Relaxed structures from a DFT study of XeF2 adsorbed on hydroxylated monoclinic HfO2(-111), with 2.3 terminal OH and 2.3 bridging OH per nm²

They can include metastable forms and reference structures, such as a clean host or a free molecule. Learned potentials proposed many of the starting structures, and made any amorphous part.

A slab (F2H12Hf36O78Xe), relaxed in r2SCAN+rVV10 with the first 45 atoms held:
129
Lattice="11.8704 0 0 -4.9449 11.0328 0 0 0 32" pbc="T T F"
H 5.751 0.775 5.004
H 0.148 4.439 5
H 6.411 8.122 5.001
O 6.536 0.742 5.556
O 0.933 4.409 5.553
O 7.196 8.091 5.554
H 7.313 2.317 5.789
H 1.708 5.995 5.787
H -3.897 9.674 5.787
O 7.827 3.063 6.194
O 2.221 6.74 6.193
O -3.384 10.418 6.194
O 10.59 0.437 6.717
O 4.985 4.115 6.717
O -0.62 7.793 6.717
O 4.18 0.523 6.891
O -1.425 4.201 6.891
O 4.84 7.878 6.891
O 1.743 1.992 7.309
Hf 9.5 2.307 7.263
O 8.008 5.67 7.308
Hf 3.895 5.984 7.263
O 2.403 9.348 7.307
Hf -1.71 9.662 7.263
Hf 6.26 0.164 7.485
O 8.253 0.694 7.528
Hf 3.756 2.563 7.468
Hf 0.655 3.841 7.484
O 2.648 4.372 7.528
Hf -1.849 6.241 7.467
Hf 6.92 7.519 7.484
O -2.957 8.05 7.527
Hf 4.416 9.918 7.467
Hf 0.508 0.409 7.787
Hf 6.774 4.087 7.787
Hf 1.168 7.764 7.787
O 5.817 2.115 8.188
O 0.213 5.793 8.187
O 6.478 9.47 8.187
O -0.555 2.245 8.378
O 5.71 5.923 8.378
O 0.104 9.6 8.378
O 8.502 3.201 8.729
O 2.897 6.879 8.728
O -2.708 10.556 8.728
O 3.697 2.767 9.434
O -1.907 6.45 9.44
O 4.362 10.12 9.434
O 6.612 0.146 9.783
O 1.005 3.829 9.791
O 7.281 7.504 9.795
O 0.206 0.297 9.941
O 6.471 3.978 9.939
O 0.866 7.655 9.94
Hf 5.489 1.976 10.294
Hf -0.126 5.665 10.314
Hf 6.157 9.329 10.298
Hf -0.267 2.279 10.545
Hf 6.001 5.958 10.543
Hf 0.392 9.631 10.544
O 4.223 0.414 10.619
O -1.384 4.089 10.619
O 4.885 7.77 10.613
O 9.626 1.679 10.674
O 4.02 5.36 10.675
Hf 2.908 7.172 10.748
O -1.584 9.038 10.683
Hf 8.51 3.493 10.752
Hf -2.701 10.849 10.752
Hf 8.363 0.118 10.98
Hf 2.753 3.797 10.983
Hf -2.833 7.466 11.013
O 1.769 1.796 11.354
O 8.033 5.471 11.364
O 2.433 9.15 11.351
O 7.232 1.944 11.498
O 1.632 5.631 11.509
O -3.971 9.302 11.518
O 4.547 3.009 11.844
O -1.056 6.672 11.88
O 5.212 10.359 11.85
O -0.28 2.534 12.577
O 5.979 6.22 12.574
O 0.386 9.895 12.573
O 8.793 3.5 12.907
O 3.198 7.207 12.918
O -2.414 10.893 12.919
O 2.419 3.66 13.084
O -3.176 7.334 13.119
O 3.087 11.014 13.081
Hf 1.467 1.686 13.51
Hf 7.722 5.347 13.507
Hf 2.134 9.041 13.496
O 5.593 1.396 13.732
Hf 7.588 1.924 13.797
Hf 4.491 3.212 13.805
O -0.011 5.07 13.767
Hf 1.979 5.611 13.789
O 6.253 8.751 13.754
Hf -3.622 9.288 13.812
Hf 5.152 10.567 13.814
Hf -1.131 6.879 13.901
O 0.24 0.099 14.013
Hf -1.269 3.463 14.036
O 6.501 3.768 14.005
Hf 5.006 7.146 14.037
O 0.91 7.463 14.014
Hf -0.606 10.833 14.022
O 9.661 1.566 14.412
O 4.052 5.245 14.401
O -1.547 8.963 14.414
O 9.495 5.283 14.549
O 3.261 1.67 14.575
O 3.915 9.019 14.579
O 0.418 2.719 15.104
O 6.674 6.384 15.098
O 1.084 10.086 15.099
H 0.925 3.468 15.504
H 7.196 7.132 15.497
H 1.602 10.85 15.48
O 7.297 1.331 15.726
O 7.967 8.67 15.733
O 1.729 5.075 15.754
F -0.863 6.757 16.143
H 2.567 4.966 16.213
H 8.083 1.283 16.276
H -3.111 8.601 16.271
Xe 0.554 7.774 17.279
F 1.831 8.749 18.414

A slab (F2H12Hf36O78Xe), relaxed in r2SCAN+rVV10 with the first 45 atoms held:
129
Lattice="11.8704 0 0 -4.9449 11.0328 0 0 0 32" pbc="T T F"
H 5.751 0.775 5.004
H 0.148 4.439 5
H 6.411 8.122 5.001
O 6.536 0.742 5.556
O 0.933 4.409 5.553
O 7.196 8.091 5.554
H 7.313 2.317 5.789
H 1.708 5.995 5.787
H -3.897 9.674 5.787
O 7.827 3.063 6.194
O 2.221 6.74 6.193
O -3.384 10.418 6.194
O 10.59 0.437 6.717
O 4.985 4.115 6.717
O -0.62 7.793 6.717
O 4.18 0.523 6.891
O -1.425 4.201 6.891
O 4.84 7.878 6.891
O 1.743 1.992 7.309
Hf 9.5 2.307 7.263
O 8.008 5.67 7.308
Hf 3.895 5.984 7.263
O 2.403 9.348 7.307
Hf -1.71 9.662 7.263
Hf 6.26 0.164 7.485
O 8.253 0.694 7.528
Hf 3.756 2.563 7.468
Hf 0.655 3.841 7.484
O 2.648 4.372 7.528
Hf -1.849 6.241 7.467
Hf 6.92 7.519 7.484
O -2.957 8.05 7.527
Hf 4.416 9.918 7.467
Hf 0.508 0.409 7.787
Hf 6.774 4.087 7.787
Hf 1.168 7.764 7.787
O 5.817 2.115 8.188
O 0.213 5.793 8.187
O 6.478 9.47 8.187
O -0.555 2.245 8.378
O 5.71 5.923 8.378
O 0.104 9.6 8.378
O 8.502 3.201 8.729
O 2.897 6.879 8.728
O -2.708 10.556 8.728
O 3.698 2.766 9.435
O -1.907 6.443 9.435
O 4.357 10.12 9.434
O 6.612 0.145 9.786
O 1.008 3.825 9.787
O 7.274 7.502 9.788
O 0.206 0.299 9.939
O 6.471 3.977 9.938
O 0.865 7.655 9.939
Hf 5.492 1.977 10.297
Hf -0.115 5.654 10.297
Hf 6.151 9.331 10.294
Hf -0.266 2.276 10.546
Hf 5.998 5.953 10.547
O 4.225 0.413 10.62
O -1.38 4.09 10.623
O 4.886 7.768 10.622
Hf 0.392 9.632 10.551
O 9.628 1.681 10.677
O 4.02 5.361 10.676
O -1.586 9.036 10.678
Hf 8.51 3.492 10.754
Hf 2.905 7.175 10.752
Hf -2.697 10.849 10.752
Hf 8.358 0.121 10.985
Hf 2.757 3.797 10.985
Hf -2.85 7.472 10.988
O 1.775 1.792 11.356
O 8.036 5.468 11.36
O 2.427 9.15 11.361
O 7.238 1.95 11.5
O 1.631 5.63 11.503
O -3.974 9.306 11.505
O 4.555 3.011 11.845
O -1.055 6.686 11.849
O 5.209 10.361 11.84
O -0.27 2.537 12.575
O 5.984 6.204 12.579
O 0.375 9.89 12.584
O 8.802 3.518 12.928
O 3.195 7.2 12.923
O -2.405 10.879 12.926
O 2.425 3.661 13.08
O -3.183 7.335 13.085
O 3.087 11.014 13.084
Hf 1.481 1.68 13.51
Hf 7.735 5.354 13.517
Hf 2.125 9.036 13.518
O 5.601 1.389 13.741
O -0.01 5.069 13.739
O 6.253 8.746 13.736
Hf 7.593 1.917 13.832
Hf 4.501 3.213 13.809
Hf 1.985 5.603 13.803
Hf -1.113 6.89 13.813
Hf -3.618 9.281 13.801
Hf 5.147 10.56 13.799
O 0.241 0.095 13.995
Hf -1.259 3.468 14.026
O 6.513 3.767 14.021
Hf 5.005 7.142 14.036
O 0.901 7.447 14.01
Hf -0.599 10.825 14.052
O 9.684 1.562 14.404
O 4.056 5.246 14.407
O -1.555 8.919 14.409
O 3.274 1.675 14.558
O -2.341 5.342 14.573
O 3.923 9.015 14.571
O 0.421 2.716 15.101
O 6.681 6.389 15.099
O 1.078 10.068 15.102
H 0.942 3.473 15.491
H 7.198 7.137 15.503
H 1.597 10.818 15.507
O 7.327 1.298 15.735
O 1.696 4.995 15.727
O 7.938 8.69 15.732
H 8.083 1.188 16.323
H 2.484 4.952 16.276
H -3.145 8.711 16.284
F 1.614 0.293 16.812
Xe 11.528 0.356 17.206
F 9.546 0.445 17.588

A slab (F2H12Hf36O78Xe), relaxed in r2SCAN+rVV10 with the first 45 atoms held:
129
Lattice="11.8704 0 0 -4.9449 11.0328 0 0 0 32" pbc="T T F"
H 5.751 0.775 5.004
H 0.148 4.439 5
H 6.411 8.122 5.001
O 6.536 0.742 5.556
O 0.933 4.409 5.553
O 7.196 8.091 5.554
H 7.313 2.317 5.789
H 1.708 5.995 5.787
H -3.897 9.674 5.787
O 7.827 3.063 6.194
O 2.221 6.74 6.193
O -3.384 10.418 6.194
O 10.59 0.437 6.717
O 4.985 4.115 6.717
O -0.62 7.793 6.717
O 4.18 0.523 6.891
O -1.425 4.201 6.891
O 4.84 7.878 6.891
O 1.743 1.992 7.309
Hf 9.5 2.307 7.263
O 8.008 5.67 7.308
Hf 3.895 5.984 7.263
O 2.403 9.348 7.307
Hf -1.71 9.662 7.263
Hf 6.26 0.164 7.485
O 8.253 0.694 7.528
Hf 3.756 2.563 7.468
Hf 0.655 3.841 7.484
O 2.648 4.372 7.528
Hf -1.849 6.241 7.467
Hf 6.92 7.519 7.484
O -2.957 8.05 7.527
Hf 4.416 9.918 7.467
Hf 0.508 0.409 7.787
Hf 6.774 4.087 7.787
Hf 1.168 7.764 7.787
O 5.817 2.115 8.188
O 0.213 5.793 8.187
O 6.478 9.47 8.187
O -0.555 2.245 8.378
O 5.71 5.923 8.378
O 0.104 9.6 8.378
O 8.502 3.201 8.729
O 2.897 6.879 8.728
O -2.708 10.556 8.728
O 3.697 2.762 9.427
O 4.358 10.097 9.428
O -1.919 6.441 9.457
O 6.607 0.158 9.766
O 1 3.865 9.824
O 7.286 7.478 9.797
O 0.195 0.291 9.935
O 6.469 3.987 9.92
O 0.862 7.643 9.953
Hf 5.48 1.967 10.292
Hf 6.169 9.33 10.295
Hf -0.143 5.683 10.357
Hf -0.275 2.293 10.534
Hf 5.964 5.947 10.489
Hf 0.392 9.633 10.539
O 4.214 0.399 10.582
O -1.409 4.093 10.59
O 4.001 5.367 10.62
O 9.619 1.703 10.672
O 4.914 7.757 10.661
O -1.575 9.005 10.713
Hf -2.701 10.832 10.744
Hf 8.495 3.508 10.766
Hf 2.906 7.202 10.757
Hf 8.357 0.137 10.952
Hf 2.766 3.795 10.979
Hf -2.811 7.43 11.07
O 1.756 1.784 11.308
O 2.425 9.186 11.313
O 7.224 1.968 11.483
O 7.872 5.5 11.474
O -3.967 9.274 11.515
O 1.66 5.672 11.597
O 4.544 2.967 11.844
O 5.218 10.394 11.808
O -1.103 6.553 11.945
O -0.248 2.631 12.564
O 0.412 9.952 12.552
O 5.686 5.934 12.713
O 8.814 3.505 12.904
O 3.267 7.348 12.878
O -2.415 10.887 12.865
O 8.054 0.036 13.036
O 2.421 3.654 13.018
O -3.226 7.303 13.182
Hf 1.503 1.678 13.45
O 4.609 5.33 13.526
Hf 2.125 9.098 13.49
Hf 7.765 5.327 13.608
O 5.616 1.398 13.748
O 6.218 8.775 13.674
Hf 7.607 1.938 13.824
Hf 4.508 3.142 13.838
Hf 2.052 5.657 13.765
Hf -3.619 9.293 13.78
Hf 5.169 10.657 13.764
O 0.251 0.11 13.943
O 0.93 7.483 13.859
Hf -0.612 10.821 14.025
Hf -1.219 3.47 14.073
O 6.545 3.738 14.129
O 0.17 5.086 14.113
Hf -1.077 6.931 14.126
Hf 4.899 7.386 14.206
O -1.573 8.998 14.335
O 9.703 1.616 14.423
O 3.257 1.576 14.531
O 9.529 5.208 14.567
O 3.932 9.213 14.603
O 0.45 2.6 15.107
O 6.606 6.45 15.093
O 1.063 10.075 15.078
O 3.128 4.307 15.185
F 3.225 6.762 15.342
H 7.151 7.178 15.502
H 1.59 10.806 15.506
H 1.046 3.199 15.576
O 7.351 1.26 15.721
O 7.944 8.711 15.702
H 3.46 4.79 15.95
F -0.93 6.969 16.055
H 8.12 1.206 16.294
H -3.153 8.605 16.265
Xe 1.686 8.242 18.122

A slab (F2H12Hf36O78Xe), relaxed in r2SCAN+rVV10 with the first 45 atoms held:
129
Lattice="11.8704 0 0 -4.9449 11.0328 0 0 0 32" pbc="T T F"
H 5.751 0.775 5.004
H 0.148 4.439 5
H 6.411 8.122 5.001
O 6.536 0.742 5.556
O 0.933 4.409 5.553
O 7.196 8.091 5.554
H 7.313 2.317 5.789
H 1.708 5.995 5.787
H -3.897 9.674 5.787
O 7.827 3.063 6.194
O 2.221 6.74 6.193
O -3.384 10.418 6.194
O 10.59 0.437 6.717
O 4.985 4.115 6.717
O -0.62 7.793 6.717
O 4.18 0.523 6.891
O -1.425 4.201 6.891
O 4.84 7.878 6.891
O 1.743 1.992 7.309
Hf 9.5 2.307 7.263
O 8.008 5.67 7.308
Hf 3.895 5.984 7.263
O 2.403 9.348 7.307
Hf -1.71 9.662 7.263
Hf 6.26 0.164 7.485
O 8.253 0.694 7.528
Hf 3.756 2.563 7.468
Hf 0.655 3.841 7.484
O 2.648 4.372 7.528
Hf -1.849 6.241 7.467
Hf 6.92 7.519 7.484
O -2.957 8.05 7.527
Hf 4.416 9.918 7.467
Hf 0.508 0.409 7.787
Hf 6.774 4.087 7.787
Hf 1.168 7.764 7.787
O 5.817 2.115 8.188
O 0.213 5.793 8.187
O 6.478 9.47 8.187
O -0.555 2.245 8.378
O 5.71 5.923 8.378
O 0.104 9.6 8.378
O 8.502 3.201 8.729
O 2.897 6.879 8.728
O -2.708 10.556 8.728
O 3.693 2.747 9.425
O -1.905 6.431 9.429
O 4.353 10.112 9.438
O 6.605 0.135 9.802
O 1.012 3.814 9.776
O 7.272 7.522 9.809
O 0.207 0.285 9.938
O 6.47 3.986 9.942
O 0.86 7.663 9.943
Hf 5.504 1.982 10.285
Hf -0.094 5.636 10.275
Hf 6.127 9.337 10.286
Hf -0.269 2.264 10.542
O 4.229 0.408 10.632
O -1.37 4.077 10.607
Hf 5.991 5.968 10.61
O 4.878 7.773 10.616
Hf 0.378 9.627 10.609
O 9.628 1.666 10.665
Hf 8.514 3.489 10.745
O 4.024 5.372 10.691
O -1.609 9.025 10.685
Hf -2.672 10.862 10.74
Hf 2.905 7.186 10.764
Hf 8.353 0.122 10.991
Hf 2.762 3.805 10.958
Hf -2.841 7.435 10.967
O 1.779 1.777 11.342
O 8.055 5.467 11.338
O 2.4 9.161 11.378
O 7.236 1.958 11.484
O 1.638 5.644 11.475
O -3.988 9.319 11.54
O 4.556 3.014 11.805
O -1.05 6.64 11.814
O 5.215 10.327 11.871
O -0.292 2.483 12.568
O 6.033 6.266 12.63
O 0.273 9.81 12.667
O 8.814 3.499 12.902
O 2.388 3.666 13.011
O 3.191 7.213 12.967
O -2.367 10.872 12.974
O 8.02 0.023 13.06
O -3.131 7.334 13.082
Hf 1.491 1.7 13.491
Hf 7.73 5.346 13.488
Hf 2.081 9.031 13.516
Hf -3.698 9.31 13.605
O 5.611 1.413 13.745
O 0.012 4.994 13.664
Hf 7.597 1.933 13.818
Hf 4.503 3.265 13.757
Hf 2.02 5.589 13.782
Hf -1.068 6.72 13.766
Hf 5.124 10.599 13.837
O 0.259 0.095 13.973
Hf -1.259 3.416 14.036
O 6.529 3.766 13.993
O 0.866 7.403 14.012
O 6.303 8.783 13.974
Hf -0.581 10.973 14.209
O 4.056 5.192 14.279
Hf 4.946 7.181 14.261
O 9.667 1.566 14.43
O 3.269 1.798 14.504
O -1.548 8.807 14.481
O 3.894 9.106 14.496
O -2.311 5.261 14.568
O 0.436 2.697 15.091
O 6.812 6.348 15.066
O 1.15 10.084 15.087
H 0.956 3.44 15.499
O -2.624 8.848 15.506
H 1.661 10.771 15.575
O 1.706 5.014 15.695
O 7.33 1.398 15.755
H 6.759 6.06 15.98
H -2.214 9.649 16.026
F -1.366 10.773 16.086
F 4.517 7.07 16.154
H 8.112 1.373 16.313
H 2.445 5.102 16.305
Xe 5.785 10.434 17.272
